Relaxed structures: amorphous Ta68Hf24Si8 oxide

A learned potential made each cell by melting and quenching, and DFT then relaxed it at 0 K.

A cell of the glass, with its volume free (Hf7O68Si2Ta20), relaxed in r2SCAN+rVV10:
97
Lattice="10.9927 0 0 0 10.9927 0 0 0 10.9927" pbc="T T T"
O 6.72 4.286 0.029
O 7.133 0.757 0.092
O 2.811 0.698 0.25
Ta 6.222 2.475 0.27
O 9.692 0.075 0.35
O 5.206 6.432 0.469
Ta 10.782 9.355 0.457
O 4.076 9.126 0.583
O 8.69 5.717 1.006
O 1.453 9.424 1.247
Ta 6.796 5.921 1.296
Ta 3.08 2.255 1.356
O 2.742 7.034 1.485
Ta 8.508 0.839 1.723
O 7.093 7.761 1.845
O 4.988 2.075 1.92
O 7.445 2.481 1.893
O 3.392 4.098 2.151
O 9.829 9.204 2.158
Ta 3.142 9.073 2.399
O 1.752 1.97 2.603
O 0.643 4.528 2.609
Ta 2.223 5.529 2.631
O 7.573 10.517 2.561
O 6.312 4.881 2.733
O 9.951 1.268 2.801
O 3.403 10.926 2.836
Ta 8.294 8.623 3.007
O 4.715 8.415 3.238
O 0.905 6.804 3.534
Hf 5.857 3.117 3.581
O 9.046 7.018 3.553
Hf 10.317 5.581 3.898
O 2.228 8.816 4.007
Hf 0.366 2.108 4.072
O 9.953 3.61 4.261
O 3.02 5.671 4.341
O 4.17 2.293 4.642
O 7.255 2.291 4.598
Ta 3.519 0.486 4.689
O 6.397 6.988 4.749
O 8.171 9.392 4.79
O 5.101 10.462 4.834
O 1.374 0.529 5.033
O 8.062 4.974 5.099
Ta 5.254 8.509 5.145
O 1.603 3.318 5.187
O 5.431 4.512 5.27
Hf 1.839 7.3 5.371
O 9.596 1.383 5.462
Si 6.635 5.625 5.599
Ta 8.618 3.158 5.702
O 10.971 6.126 5.735
Hf 3.283 4.091 5.772
O 3.807 7.752 5.895
Ta 8.73 10.756 5.982
O 3.214 10.836 6.426
O 1.323 8.768 6.63
O 2.208 5.571 6.816
O 6.278 8.63 6.798
O 10.109 3.767 6.893
O 10.165 10.097 6.853
Ta 1.344 10.617 6.91
O 7.256 0.196 6.992
O 7.466 3.343 7.138
O 6.771 5.983 7.214
Ta 0.35 5.072 7.358
O 3.461 3.214 7.576
O 0.386 1.169 7.777
O 10.543 6.247 8.515
Ta 6.618 7.771 8.452
O 2.273 10.806 8.605
O 1.222 3.955 8.806
Hf 7.083 4.384 8.79
O 8.799 0.968 8.854
Hf 6.884 0.288 8.994
O 5.079 4.787 8.955
O 4.966 7.684 9.202
O 7.385 9.299 9.19
O 6.52 2.386 9.327
Ta 3.491 3.964 9.3
Ta 10.5 0.833 9.389
O 4.945 10.816 9.35
O 8.964 4.285 9.489
O 7.663 6.492 9.562
O 2.543 8.5 9.736
O 0.124 10.047 9.677
O 2.859 5.694 9.934
Ta 3.32 10.293 10.052
Si 0.684 3.692 10.341
Ta 9.531 5.928 10.27
O 10.811 2.354 10.501
O 4.368 2.794 10.632
Ta 3.639 7.248 10.638
O 10.198 7.716 10.831
O 2.13 3.345 10.986
O 0.099 5.033 10.97

A cell of the glass, with its volume free (Hf7O70Si3Ta20), relaxed in r2SCAN+rVV10:
100
Lattice="11.3872 0 0 0 11.3872 0 0 0 11.3872" pbc="T T T"
O 7.082 8.8 0.024
Hf 3.924 6.11 0.093
O 5.221 1.445 0.293
O 2.04 5.776 0.732
O 10.758 10.189 0.74
Ta 10.878 8.153 0.889
O 8.373 11.362 0.86
O 7.623 6.553 1.13
Ta 3.766 0.816 1.287
O 10.668 6.289 1.279
O 4.353 7.685 1.431
Si 7.562 8.133 1.414
O 4.656 4.859 1.581
O 1.088 8.283 1.735
O 1.781 0.921 1.794
O 7.352 2.531 1.751
O 11.301 3.472 1.825
O 9.105 8.624 1.794
Ta 0.796 5.21 1.968
O 4.555 10.671 2.018
O 3.971 2.191 2.535
O 6.712 8.892 2.548
Ta 0.405 1.814 2.606
Ta 4.712 8.896 2.748
O 10.28 0.756 2.797
O 2.293 4.187 2.845
Hf 9.03 10.589 2.787
Ta 4.14 4.061 3.154
Ta 7.277 2.281 3.526
O 0.781 6.266 3.492
O 3.008 9.106 3.546
O 7.558 0.455 3.578
Hf 1.252 8.219 3.794
O 11.059 9.507 3.765
O 5.716 3.1 4.082
O 0.971 2.06 4.301
O 8.698 3.295 4.326
O 4.472 5.481 4.471
O 5.26 8.118 4.498
O 8.711 9.76 4.612
O 2.451 7.13 5.248
O 2.165 4.603 5.51
O 10.945 4.906 5.596
Ta 4.317 7.019 5.627
O 0.125 7.744 5.567
Ta 10.206 9.242 5.587
Ta 9.456 3.834 5.95
O 3.364 2.098 5.987
Hf 1.502 2.786 6.073
Ta 1.117 5.962 6.245
O 10.657 2.361 6.295
O 10.913 10.697 6.484
O 8.641 5.621 6.554
O 3.833 8.618 6.82
O 5.722 1.196 6.905
O 9.232 8.339 6.989
Si 4.43 2.164 7.171
O 5.151 6.415 7.262
O 8.371 3.244 7.373
O 4.883 3.699 7.396
O 1.321 1.317 7.566
O 1.053 4.049 7.645
O 8.733 0.692 7.719
Hf 10.742 0.849 7.699
O 2.235 6.311 7.775
O 6.939 9.979 7.78
O 11.088 6.503 7.864
Ta 9.199 6.696 7.919
Ta 6.96 0.457 8.143
O 1.344 8.622 8.429
Ta 3.264 8.89 8.53
O 3.796 1.758 8.63
Ta 5.106 5.094 8.633
O 2.948 10.682 8.6
O 10.526 2.98 8.96
O 6.878 4.625 8.954
Si 0.594 3.746 9.17
O 7.852 7.422 9.214
Ta 2.235 0.981 9.342
O 6.954 2.081 9.322
Ta 8.591 3.283 9.3
Ta 1.142 6.936 9.348
O 9.19 5.246 9.397
O 5.049 8.843 9.417
O 0.001 0.224 9.588
Ta 6.874 9.186 9.567
O 8.99 9.906 9.784
O 3.742 4.786 9.883
O 0.605 5.155 9.95
O 1.498 2.658 9.964
O 6.672 11.142 9.986
O 2.867 7.452 10.099
O 9.103 1.557 10.421
O 5.657 6.285 10.379
O 11.17 7.818 10.461
Hf 7.556 5.753 10.672
Ta 9.844 11.141 10.777
O 2.856 0.392 11.008
O 7.867 3.769 11.06
Hf 7.182 1.502 11.382

A cell of the glass, with its volume free (Hf7O68Si2Ta20), relaxed in r2SCAN+rVV10:
97
Lattice="11.0376 0 0 0 11.0376 0 0 0 11.0376" pbc="T T T"
Hf 8.493 5.934 0.049
O 5.844 9.445 0.296
O 10.969 9.251 0.434
O 8.462 10.346 0.38
O 2.456 10.539 0.426
O 3.769 5.043 0.546
O 1.174 3.983 0.729
Ta 3.947 0.59 0.958
O 1.958 7.49 1.009
O 3.355 2.328 1.086
O 4.728 7.152 1.317
O 9.068 7.48 1.284
O 5.943 0.635 1.361
Ta 5.592 5.072 1.409
O 9.797 5.011 1.452
O 7.412 5.542 1.959
Hf 9.543 9.582 1.979
O 10.283 0.455 2.11
Ta 0.338 4.49 2.394
Ta 3.068 6.898 2.393
O 5.349 3.643 2.593
O 3.996 10.748 2.627
O 1.987 5.38 2.85
O 7.831 10.458 2.918
Ta 8.938 6.371 2.954
Ta 6.007 10.616 3.08
O 0.051 2.831 3.175
O 4.573 5.829 3.196
O 0.166 9.272 3.19
Si 10.691 1.241 3.406
O 2.76 8.246 3.644
O 8.752 8.16 3.572
O 5.853 8.799 3.564
O 10.543 5.711 3.712
O 1.039 0.655 4.124
O 3.127 2.8 4.229
Ta 4.376 4.203 4.283
Ta 1.591 9.678 4.275
O 7.753 6.035 4.468
O 9.534 1.197 4.552
O 5.766 0.551 4.677
Hf 7.143 8.077 4.898
O 5.887 3.962 5.329
O 2.886 10.725 5.429
O 3.441 5.357 5.483
Hf 2.283 1.674 5.619
O 8.536 3.45 5.752
O 0.905 9.169 5.898
O 8.443 8.996 6.036
Ta 7.401 4.873 6.149
O 6.171 6.695 6.146
O 5.847 9.302 6.275
Ta 9.272 1.706 6.354
O 7.673 0.451 6.522
O 4.228 1.63 6.546
O 0.103 2.188 6.472
Ta 5.738 0.215 6.553
O 2.3 3.402 6.887
O 8.783 6.05 6.942
O 3.28 8.118 6.865
Hf 2.648 5.36 7.302
O 0.952 6.421 7.335
Ta 5.02 7.612 7.343
Hf 2.288 9.791 7.295
O 10.041 0.128 7.406
Ta 8.813 9.812 7.642
O 2.055 0.875 7.659
O 6.739 4.415 7.874
O 4.259 10.534 7.864
Ta 10.258 6.43 8.03
O 8.521 2.466 8.125
O 4.319 6.045 8.15
O 5.95 1.514 8.159
O 10.451 4.329 8.206
O 9.811 8.328 8.202
Hf 1.007 2.671 8.345
Ta 3.922 1.38 8.562
O 5.995 8.14 8.822
O 7.442 10.258 8.902
O 1.342 9.312 8.972
Si 9.492 3.331 9.11
O 2.006 4.439 9.171
Ta 6.537 3.126 9.309
O 4.527 3.16 9.306
O 2.406 1.977 9.738
O 10.609 2.357 9.718
O 9.991 6.365 9.872
O 8.4 4.145 9.991
O 3.472 8.201 10.107
O 4.723 0.527 10.185
O 7.378 1.741 10.36
Ta 5.222 7.891 10.6
Ta 6.983 10.982 10.647
O 6.574 6.445 10.736
Ta 2.746 3.697 10.792
Ta 1.605 9.006 10.809
O 6.114 3.929 11.036

A cell of the glass, with its volume free (Hf7O70Si3Ta20), relaxed in r2SCAN+rVV10:
100
Lattice="11.0137 0 0 0 11.0137 0 0 0 11.0137" pbc="T T T"
Hf 6.455 8.695 0.253
O 10.578 8.656 0.28
O 0.195 2.819 0.496
O 3.811 6.858 0.567
O 10.441 5.841 0.738
O 8.061 7.635 0.847
O 2.887 4.484 0.996
O 5.833 5.191 1.548
O 2.352 10.073 1.509
O 3.693 1.026 1.592
Ta 9.724 7.146 1.63
O 6.122 2.266 1.723
Ta 7.092 3.843 1.683
Hf 0.353 10.042 1.675
O 10.36 0.672 2.108
O 5.796 8.434 2.127
Ta 10.654 2.556 2.19
O 8.947 3.224 2.221
Hf 4.005 5.812 2.272
O 10.998 8.303 2.685
O 6.199 0.022 2.904
O 2.833 7.384 2.918
Ta 2.899 0.243 3.14
O 1.518 1.877 3.225
O 9.327 6.179 3.319
O 0.306 4.078 3.356
Ta 6.075 1.735 3.616
O 3.145 4.469 3.594
O 1.284 10.161 3.591
O 6.841 3.605 3.67
Ta 5.974 9.324 3.743
O 4.035 9.94 3.833
O 5.196 6.146 3.89
O 7.88 9.426 4.02
O 4.172 1.577 4.077
Ta 1.672 8.21 4.062
Ta 1.899 3.426 4.342
O 0.738 6.661 4.5
O 7.843 1.371 4.576
Ta 10.309 5.46 4.781
O 9.362 3.796 5.009
O 5.54 8.209 5.337
O 10.203 0.234 5.388
O 2.285 0.587 5.499
Ta 8.376 10.611 5.531
O 5.86 2.341 5.631
Ta 7.652 3.292 5.581
O 2.898 8 5.571
O 0.898 4.437 5.743
Ta 5.486 6.216 5.691
O 6.27 10.484 5.675
O 6.945 5.042 5.868
O 0.779 9.094 5.886
O 2.807 3.022 6.041
Hf 4.139 1.496 6.272
O 9.629 6.423 6.294
Ta 0.771 0.031 6.418
O 8.875 8.957 6.449
O 4.073 5.377 6.477
Ta 5.426 9.335 7.08
Ta 1.959 8.199 7.242
O 4.173 10.714 7.178
O 8.169 0.371 7.258
O 8.155 2.996 7.314
Hf 2.366 4.679 7.27
O 1.525 6.424 7.346
Si 9.432 7.699 7.303
O 6.195 7.201 7.35
O 0.502 1.376 7.712
O 3.873 8.239 7.917
O 4.478 2.444 8.012
O 1.434 10.024 8.048
O 10.84 8.046 8.077
O 6.598 9.797 8.417
O 8.445 7.365 8.564
O 7.242 5.068 8.746
Si 6.989 6.646 8.668
O 1.665 3.807 8.925
O 10.124 3.927 9.071
O 9.637 10.114 9.116
Ta 8.029 0.158 9.167
Ta 8.345 3.497 9.181
O 6.886 1.891 9.253
O 3.472 5.521 9.253
Si 5.261 2.028 9.369
Hf 0.323 2.325 9.506
O 9.291 1.63 9.631
O 1.929 8.074 9.603
Ta 0.219 9.275 9.61
O 4.782 0.628 9.94
O 6 7.236 9.858
Ta 3.748 7.505 9.898
O 2.395 1.985 10.304
Ta 3.136 3.876 10.333
O 4.923 3.274 10.382
O 4.389 9.202 10.611
O 0.937 10.796 10.588
O 7.442 10.336 10.794
Hf 3.149 0.148 10.923
O 7.86 3.84 10.986

A cell of the glass, with its volume free (Hf7O68Si2Ta20), relaxed in r2SCAN+rVV10:
97
Lattice="10.8938 0 0 0 10.8938 0 0 0 10.8938" pbc="T T T"
O 0.102 1.253 0.007
O 2.22 0.013 0.08
O 1.837 2.923 0.107
O 10.782 9.355 0.265
O 7.618 7.589 0.59
O 5.333 10.298 0.636
Si 6.942 10.744 0.716
O 7.073 1.417 1.084
O 2.554 8.656 1.35
Ta 4.988 4.774 1.357
Ta 1.341 1.421 1.523
O 0.739 5.226 1.455
Ta 3.63 10.193 1.465
O 8.978 3.328 1.601
O 10.104 7.272 1.641
Hf 9.577 5.271 1.828
O 5.127 2.911 1.925
O 7.67 9.922 1.884
O 3.026 4.679 1.958
Hf 0.615 8.64 2.024
O 5.235 6.408 2.089
O 3.185 1.113 2.191
Ta 7.397 2.755 2.39
O 6.75 4.545 2.402
Ta 8.297 8.21 2.437
O 0.696 10.757 2.488
O 0.654 2.769 2.558
O 8.282 6.273 3.017
Ta 1.561 4.46 3.274
O 9.828 8.981 3.319
O 4.047 9.751 3.256
O 10.548 5.016 3.736
O 6.875 8.11 3.665
Hf 4.455 2.46 3.802
O 6.419 1.697 3.864
Hf 6.312 6.193 3.892
O 1.579 8.725 3.972
O 2.477 2.965 4.12
O 8.507 3.155 4.093
O 9.283 0.65 4.191
O 4.182 7.03 4.205
O 4.838 4.357 4.386
Hf 10.77 10.371 4.513
O 2.179 5.474 4.665
Ta 3.352 8.579 4.685
Hf 7.929 1.546 5.318
Ta 9.523 4.401 5.283
O 7.614 5.151 5.312
O 1.278 0.622 5.411
O 3.818 1.592 5.626
O 0.305 3.382 5.641
Hf 3.868 5.584 5.932
O 4.43 9.626 5.94
Ta 1.827 2.314 5.962
O 5.772 6.625 5.965
O 10.594 9.045 6.013
O 2.877 7.538 6.391
O 8.171 7.825 6.352
O 6.294 1.95 6.532
O 9.639 5.802 6.538
O 8.821 3.007 6.618
O 8.523 0.177 6.65
O 3.117 3.701 6.658
Ta 7.405 6.237 6.953
O 5.378 4.422 7.068
Ta 4.695 2.451 7.233
Ta 9.941 7.897 7.293
Ta 4.949 9.91 7.713
O 0.667 7.056 7.815
O 1.623 2.008 7.931
O 6.759 9.861 7.997
O 4.326 0.706 8.138
O 3.606 5.889 8.13
Si 8.467 3.184 8.232
O 7.595 4.547 8.373
Ta 2.425 7.542 8.371
Ta 8.463 10.859 8.502
O 6.226 6.559 8.617
O 8.661 6.97 8.62
O 9.792 9.313 8.623
O 10.407 0.745 8.735
O 4.111 8.581 8.702
O 1.685 9.336 8.705
O 7.861 1.796 8.774
Ta 5.11 4.936 8.939
O 9.862 3.38 9.015
O 4.874 3.055 9.087
O 1.182 4.451 9.272
Ta 0.592 2.562 9.404
Ta 0.576 10.351 9.817
Ta 7.717 6.339 10.135
O 2.054 6.794 10.144
O 7.741 10.464 10.254
O 3.883 4.964 10.563
O 6.249 5.04 10.673
O 9.095 5.34 10.781
Ta 1.963 5.022 10.859

A cell of the glass, with its volume free (Hf7O68Si2Ta20), relaxed in r2SCAN+rVV10:
97
Lattice="10.9496 0 0 0 10.9496 0 0 0 10.9496" pbc="T T T"
O 2.747 1.703 0.04
Ta 9.705 2.727 0.207
Ta 0.704 5.888 0.251
O 2.983 10.04 0.338
O 7.854 9.15 0.409
O 0.428 1.906 0.471
Ta 5.99 8.136 0.474
O 7.866 3.431 0.636
O 8.883 0.95 0.7
O 10.868 9.529 0.714
Ta 7.29 0.054 0.857
O 5.821 4.707 0.941
Hf 3.627 4.846 1.031
O 1.567 4.486 1.434
O 5.491 9.932 1.392
O 8.373 5.795 1.592
Si 7.28 4.569 1.659
O 0.125 6.981 1.768
O 1.825 0.426 2.106
Hf 1.812 2.547 2.058
O 3.627 3.22 2.119
O 6.004 7.333 2.148
Ta 3.369 10.214 2.192
O 10.334 2.987 2.449
Ta 0.209 9.041 2.484
O 3.643 6.245 2.551
O 2.023 8.828 2.75
O 7.38 0.133 2.75
Ta 9.529 6.35 3.009
O 4.394 0.566 3.091
O 7.279 4.033 3.176
O 9.689 8.184 3.439
O 4.323 9.12 3.534
O 10.735 10.494 3.562
Ta 4.73 7.161 3.707
Ta 5.91 10.417 3.762
O 10.629 5.198 3.949
O 1.519 2.836 4.124
O 8.115 6.376 4.236
Ta 10.528 3.263 4.288
O 5.647 5.785 4.531
O 6.493 8.666 4.467
O 9.567 1.622 4.685
Ta 7.131 4.62 5.031
O 6.093 0.635 5.139
Ta 10.095 10.902 5.345
O 3.641 7.364 5.364
O 8.912 3.881 5.483
O 8.702 9.756 5.65
O 6.001 3.364 5.738
Hf 7.948 7.864 5.706
O 3.082 4.838 5.999
O 0.833 10.273 6.082
O 0.378 3.05 6.244
Ta 2.394 3.157 6.205
O 9.816 7.152 6.183
O 3.766 1.898 6.308
O 7.38 5.905 6.546
Ta 5.902 1.684 6.805
Ta 3.345 6.594 7.014
O 10.144 0.842 7.171
O 7.655 2.125 7.239
Hf 9.53 2.893 7.375
O 6.736 8.25 7.373
O 1.486 6.557 7.521
O 6.041 10.847 7.5
Ta 10.489 6.64 7.832
O 10.079 4.829 7.888
O 4.963 6.03 7.911
O 3.626 8.279 7.952
O 10.536 8.819 8.049
Ta 0.523 10.504 7.983
O 2.385 3.325 8.098
Si 6.703 9.628 8.278
Ta 6.861 6.211 8.417
O 5.206 2.367 8.531
O 8.671 7.105 8.715
O 1.534 1.049 8.816
O 8.145 9.938 8.876
O 3.9 0.189 9.046
O 7.098 4.452 8.975
Ta 3.3 2.033 9.232
O 1.767 9.556 9.249
O 9.447 2.515 9.362
Ta 3.688 9.308 9.515
O 5.745 9.344 9.589
O 10.45 10.747 9.653
O 10.837 7.118 9.939
Hf 9.526 8.91 9.865
Hf 6.097 3.242 10.237
O 6.603 6.829 10.224
O 4.137 3.651 10.294
O 2.438 5.939 10.577
Hf 1.241 0.153 10.809
O 6.26 1.339 10.915
O 10.406 4.509 10.893
O 4.194 7.938 10.91
